Relaxed structures from a DFT study of HCl adsorbed on amorphous SiO2 with 4.1 Si-CH3 per nm²

They can include metastable forms and reference structures, such as a clean host or a free molecule. Learned potentials proposed many of the starting structures, and made any amorphous part.

A slab (C6ClH25O54Si29), relaxed in r2SCAN+rVV10 with the first 34 atoms held:
115
Lattice="12.0481 0 0 -0.1842 12.0409 0 0 0 28" pbc="T T F"
H 6.495 8.504 5
H 1.397 2.37 5.221
H 5.891 4.253 5.189
H 11.44 11.547 5.236
O 0.269 11.591 5.618
O 0.771 2.226 5.933
O 8.161 3.645 6.092
H 10.633 4.226 6.212
Si 6.606 3.958 6.436
Si 6.571 8.685 6.449
Si 0.771 0.764 6.654
O 7.192 10.182 6.744
H 2.94 4.14 6.884
Si 9.444 3.98 7.027
O 5.941 2.668 7.147
O 7.549 7.546 7.092
O 5.076 8.57 7.086
O 2.237 0.405 7.21
O 6.488 5.182 7.481
O 9.145 0.083 7.704
O 11.695 0.874 7.784
O 9.067 5.368 7.81
O 3.884 10.753 7.875
O 9.703 2.679 7.951
Si 7.654 6.183 7.968
Si 7.948 10.878 8
Si 3.326 0.06 8.346
Si 10.2 1.178 8.301
Si 4.285 9.267 8.312
O 8.806 9.659 8.647
O 2.967 8.441 8.835
O 6.863 11.426 9.101
O 5.329 9.28 9.562
O 2.308 11.819 9.685
Si 2.994 4.307 8.335
O 2.99 5.901 8.478
O 4.47 1.164 8.658
Si 5.354 2.519 8.665
O 4.363 3.744 8.984
O 1.774 3.635 9.171
O 7.333 6.455 9.527
Si 2.85 7.031 9.595
O 6.511 2.626 9.813
O 10.333 1.086 9.901
Si 9.226 9.486 10.203
O 1.424 6.818 10.34
O 10.705 10.049 10.439
O 11.71 3.268 10.59
O 4.149 7.029 10.581
Si 1.282 3.34 10.69
O 9.048 7.975 10.716
Si 7.109 11.457 10.709
O 9.017 3.144 10.817
Si 10.439 2.333 10.933
Si 4.987 8.395 10.916
Si 7.572 2.411 11.021
Si 7.711 7.086 10.963
Si 2.027 0.322 11.131
O 7.924 0.843 11.061
O 8.205 10.357 11.093
O 1.978 1.954 11.205
O 0.339 11.861 11.36
O 6.43 7.959 11.512
O 1.656 4.597 11.683
O 5.889 11.229 11.746
Si 1.172 6.157 11.808
Si 11.461 10.611 11.75
O 3.988 9.246 11.861
O 8.071 5.987 12.069
O 0.341 9.364 12.194
O 2.8 11.655 12.236
O 10.72 1.768 12.408
O 11.72 6.208 12.439
O 7.053 2.724 12.534
O 1.954 7.204 12.799
Si 3.382 10.305 12.932
O 10.413 11.19 12.865
H 10.404 4.314 13.165
H 8.932 3.436 13.29
Si 1.165 8.551 13.327
Si 5.995 11.192 13.402
Si 10.313 0.647 13.505
Si 8.572 5.834 13.624
C 9.486 4.235 13.748
H 7.087 9.08 13.744
H 8.312 10.337 13.698
O 8.741 0.946 13.838
O 6.187 0.688 13.927
Si 7.355 1.817 13.891
O 2.272 9.58 13.867
O 4.561 10.681 13.947
Si 11.327 6.647 14.002
O 9.732 6.948 14.004
C 7.314 10.101 14.055
H 4.41 1.39 14.338
H 6.301 5.407 14.45
O 0.058 8.044 14.386
H 6.729 7.108 14.594
Cl 3.377 2.107 14.658
C 7.108 6.091 14.718
H 0.344 0.726 14.788
H 9.752 3.96 14.767
H -0.032 4.391 14.825
C 11.33 0.826 15.022
H 7.303 10.136 15.148
C -0.081 5.405 15.219
H 11.178 1.801 15.49
C 7.139 2.741 15.463
H 6.129 3.154 15.503
H 0.93 5.706 15.502
H 7.847 3.54 15.652
H 11.077 0.056 15.753
H 7.346 5.953 15.774
H 11.367 5.391 16.131
H 7.22 2.011 16.272

A slab (C6ClH25O54Si29), relaxed in r2SCAN+rVV10 with the first 34 atoms held:
115
Lattice="12.0481 0 0 -0.1842 12.0409 0 0 0 28" pbc="T T F"
H 6.495 8.504 5
H 1.397 2.37 5.221
H 5.891 4.253 5.189
H 11.44 11.547 5.236
O 0.269 11.591 5.618
O 0.771 2.226 5.933
O 8.161 3.645 6.092
H 10.633 4.226 6.212
Si 6.606 3.958 6.436
Si 6.571 8.685 6.449
Si 0.771 0.764 6.654
O 7.192 10.182 6.744
H 2.94 4.14 6.884
Si 9.444 3.98 7.027
O 5.941 2.668 7.147
O 7.549 7.546 7.092
O 5.076 8.57 7.086
O 2.237 0.405 7.21
O 6.488 5.182 7.481
O 9.145 0.083 7.704
O 11.695 0.874 7.784
O 9.067 5.368 7.81
O 3.884 10.753 7.875
O 9.703 2.679 7.951
Si 7.654 6.183 7.968
Si 7.948 10.878 8
Si 3.326 0.06 8.346
Si 10.2 1.178 8.301
Si 4.285 9.267 8.312
O 8.806 9.659 8.647
O 2.967 8.441 8.835
O 6.863 11.426 9.101
O 5.329 9.28 9.562
O 2.308 11.819 9.685
Si 2.994 4.307 8.335
O 2.993 5.902 8.478
O 4.47 1.163 8.658
Si 5.354 2.519 8.665
O 4.362 3.743 8.984
O 1.773 3.638 9.17
O 7.333 6.455 9.527
Si 2.851 7.031 9.594
O 6.511 2.627 9.812
O 10.332 1.086 9.901
Si 9.226 9.486 10.203
O 1.424 6.817 10.338
O 10.705 10.049 10.439
O 11.709 3.269 10.589
O 4.149 7.03 10.582
Si 1.281 3.341 10.689
O 9.047 7.976 10.716
Si 7.109 11.458 10.709
O 9.017 3.145 10.816
Si 10.439 2.333 10.933
Si 4.987 8.395 10.917
Si 7.572 2.413 11.02
Si 7.711 7.086 10.963
Si 2.026 0.323 11.13
O 7.923 0.845 11.061
O 8.206 10.358 11.093
O 1.977 1.955 11.202
O 0.338 11.863 11.359
O 6.431 7.959 11.513
O 1.654 4.597 11.683
O 5.889 11.23 11.746
Si 1.171 6.158 11.807
Si 11.461 10.612 11.75
O 3.988 9.247 11.862
O 8.072 5.988 12.069
O 0.342 9.366 12.193
O 2.797 11.656 12.236
O 10.72 1.768 12.408
O 11.719 6.211 12.437
O 7.054 2.726 12.533
O 1.953 7.204 12.798
Si 3.381 10.306 12.932
O 10.414 11.19 12.865
H 10.404 4.315 13.161
H 8.934 3.436 13.292
Si 1.165 8.551 13.326
Si 5.993 11.196 13.403
Si 10.313 0.647 13.504
Si 8.573 5.834 13.624
C 9.488 4.236 13.747
H 8.309 10.337 13.697
O 8.74 0.945 13.836
H 7.081 9.084 13.752
O 6.185 0.693 13.924
Si 7.355 1.819 13.889
O 2.273 9.58 13.867
O 4.559 10.685 13.947
Si 11.328 6.648 14
O 9.733 6.948 14.006
C 7.311 10.105 14.058
H 4.416 1.468 14.246
H 6.301 5.408 14.448
O 0.058 8.044 14.385
Cl 3.412 2.248 14.504
H 6.731 7.108 14.596
C 7.108 6.091 14.717
H 0.342 0.745 14.789
H 9.757 3.963 14.765
H -0.032 4.39 14.822
C 11.326 0.828 15.024
H 7.304 10.145 15.15
C -0.075 5.405 15.214
H 11.16 1.797 15.499
C 7.143 2.743 15.462
H 6.137 3.165 15.499
H 0.939 5.703 15.488
H 11.083 0.049 15.748
H 7.857 3.535 15.654
H 7.345 5.95 15.773
H 11.38 5.393 16.131
H 7.215 2.01 16.27

A slab (C6ClH25O54Si29), relaxed in r2SCAN+rVV10 with the first 34 atoms held:
115
Lattice="12.0481 0 0 -0.1842 12.0409 0 0 0 28" pbc="T T F"
H 6.495 8.504 5
H 1.397 2.37 5.221
H 5.891 4.253 5.189
H 11.44 11.547 5.236
O 0.269 11.591 5.618
O 0.771 2.226 5.933
O 8.161 3.645 6.092
H 10.633 4.226 6.212
Si 6.606 3.958 6.436
Si 6.571 8.685 6.449
Si 0.771 0.764 6.654
O 7.192 10.182 6.744
H 2.94 4.14 6.884
Si 9.444 3.98 7.027
O 5.941 2.668 7.147
O 7.549 7.546 7.092
O 5.076 8.57 7.086
O 2.237 0.405 7.21
O 6.488 5.182 7.481
O 9.145 0.083 7.704
O 11.695 0.874 7.784
O 9.067 5.368 7.81
O 3.884 10.753 7.875
O 9.703 2.679 7.951
Si 7.654 6.183 7.968
Si 7.948 10.878 8
Si 3.326 0.06 8.346
Si 10.2 1.178 8.301
Si 4.285 9.267 8.312
O 8.806 9.659 8.647
O 2.967 8.441 8.835
O 6.863 11.426 9.101
O 5.329 9.28 9.562
O 2.308 11.819 9.685
Si 2.994 4.307 8.335
O 2.992 5.901 8.478
O 4.47 1.163 8.658
Si 5.354 2.519 8.665
O 4.362 3.744 8.984
O 1.774 3.636 9.171
O 7.333 6.455 9.528
Si 2.851 7.03 9.594
O 6.511 2.627 9.812
O 10.332 1.085 9.901
Si 9.226 9.486 10.203
O 1.424 6.818 10.339
O 10.705 10.049 10.439
O 11.71 3.267 10.59
O 4.149 7.03 10.581
Si 1.282 3.341 10.69
O 9.048 7.976 10.716
Si 7.109 11.458 10.709
O 9.017 3.145 10.817
Si 10.439 2.332 10.933
Si 4.987 8.395 10.916
Si 7.572 2.412 11.02
Si 7.711 7.086 10.963
Si 2.026 0.322 11.131
O 7.923 0.844 11.061
O 8.206 10.358 11.093
O 1.979 1.955 11.204
O 0.338 11.863 11.359
O 6.431 7.959 11.513
O 1.654 4.597 11.683
Si 11.461 10.612 11.75
O 5.889 11.228 11.745
Si 1.171 6.158 11.807
O 3.988 9.245 11.862
O 8.072 5.988 12.069
O 0.343 9.366 12.193
O 2.798 11.654 12.236
O 10.719 1.768 12.408
O 11.719 6.211 12.437
O 7.053 2.726 12.533
O 1.953 7.204 12.798
Si 3.381 10.305 12.932
O 10.413 11.19 12.865
H 10.403 4.315 13.162
H 8.935 3.435 13.295
Si 1.165 8.551 13.326
Si 5.994 11.194 13.402
Si 10.312 0.646 13.505
Si 8.573 5.834 13.624
C 9.488 4.237 13.748
H 7.081 9.082 13.75
H 8.309 10.334 13.695
O 8.739 0.944 13.836
O 6.184 0.691 13.923
Si 7.354 1.817 13.889
O 2.273 9.579 13.868
O 4.56 10.683 13.947
Si 11.327 6.648 14.001
O 9.732 6.948 14.006
C 7.312 10.103 14.056
H 4.413 1.423 14.293
H 6.3 5.409 14.447
O 0.058 8.045 14.385
Cl 3.392 2.167 14.588
H 6.732 7.109 14.598
C 7.108 6.091 14.718
H 0.339 0.735 14.793
H 9.759 3.965 14.767
H -0.03 4.391 14.821
C 11.323 0.826 15.025
H 7.305 10.142 15.148
C -0.076 5.405 15.214
H 11.163 1.797 15.497
C 7.14 2.742 15.461
H 6.136 3.169 15.497
H 0.937 5.705 15.491
H 7.857 3.531 15.655
H 11.074 0.05 15.751
H 7.345 5.948 15.774
H 11.378 5.392 16.131
H 7.209 2.01 16.27

A slab (C6ClH25O54Si29), relaxed in r2SCAN+rVV10 with the first 34 atoms held:
115
Lattice="12.0481 0 0 -0.1842 12.0409 0 0 0 28" pbc="T T F"
H 6.495 8.504 5
H 1.397 2.37 5.221
H 5.891 4.253 5.189
H 11.44 11.547 5.236
O 0.269 11.591 5.618
O 0.771 2.226 5.933
O 8.161 3.645 6.092
H 10.633 4.226 6.212
Si 6.606 3.958 6.436
Si 6.571 8.685 6.449
Si 0.771 0.764 6.654
O 7.192 10.182 6.744
H 2.94 4.14 6.884
Si 9.444 3.98 7.027
O 5.941 2.668 7.147
O 7.549 7.546 7.092
O 5.076 8.57 7.086
O 2.237 0.405 7.21
O 6.488 5.182 7.481
O 9.145 0.083 7.704
O 11.695 0.874 7.784
O 9.067 5.368 7.81
O 3.884 10.753 7.875
O 9.703 2.679 7.951
Si 7.654 6.183 7.968
Si 7.948 10.878 8
Si 3.326 0.06 8.346
Si 10.2 1.178 8.301
Si 4.285 9.267 8.312
O 8.806 9.659 8.647
O 2.967 8.441 8.835
O 6.863 11.426 9.101
O 5.329 9.28 9.562
O 2.308 11.819 9.685
Si 2.996 4.304 8.335
O 2.988 5.899 8.479
O 4.469 1.165 8.658
Si 5.356 2.518 8.666
O 4.366 3.744 8.985
O 1.778 3.629 9.17
O 7.334 6.453 9.529
Si 2.849 7.03 9.593
O 6.514 2.625 9.813
O 10.333 1.085 9.901
Si 9.223 9.489 10.204
O 1.419 6.816 10.334
O 10.703 10.05 10.439
O 11.71 3.268 10.585
O 4.146 7.028 10.581
Si 1.281 3.337 10.687
O 9.045 7.978 10.717
Si 7.102 11.456 10.711
O 9.018 3.141 10.821
Si 10.44 2.33 10.935
Si 4.981 8.398 10.916
Si 7.571 2.409 11.026
Si 7.707 7.091 10.963
Si 2.027 0.319 11.132
O 7.92 0.841 11.066
O 8.202 10.357 11.093
O 1.977 1.954 11.214
O 0.339 11.859 11.357
O 6.423 7.957 11.512
O 1.656 4.595 11.68
O 5.879 11.22 11.739
Si 1.17 6.155 11.801
O 3.969 9.247 11.848
Si 11.455 10.614 11.751
O 8.074 6 12.077
O 0.329 9.362 12.197
O 2.794 11.662 12.247
O 10.735 1.772 12.41
O 11.717 6.197 12.437
O 7.054 2.731 12.535
O 1.947 7.202 12.794
Si 3.384 10.307 12.932
O 10.41 11.197 12.864
H 10.403 4.317 13.177
H 8.922 3.454 13.292
Si 1.163 8.553 13.324
Si 5.994 11.192 13.402
Si 10.315 0.654 13.509
Si 8.568 5.84 13.629
H 7.105 9.079 13.688
H 8.315 10.354 13.709
O 8.754 0.974 13.846
C 9.482 4.246 13.756
O 6.203 0.676 13.918
Si 7.343 1.811 13.892
O 2.268 9.582 13.863
O 4.567 10.658 13.944
Si 11.344 6.635 14
O 9.741 6.961 14.015
C 7.313 10.092 14.037
O 0.062 8.035 14.385
H 6.302 5.453 14.472
H 6.76 7.147 14.63
C 7.122 6.122 14.738
H 0.346 0.703 14.797
H 9.736 3.966 14.776
H -0.052 4.378 14.853
C 11.332 0.814 15.029
H 7.286 10.089 15.129
C -0.082 5.399 15.229
H 11.187 1.783 15.509
C 7.117 2.749 15.456
H 6.102 3.149 15.488
H 0.933 5.692 15.503
H 9.429 8.089 15.534
H 7.812 3.559 15.644
H 11.068 0.035 15.748
H 7.369 5.971 15.791
H 11.368 5.417 16.143
H 7.204 2.027 16.273
Cl 9.345 8.561 16.74
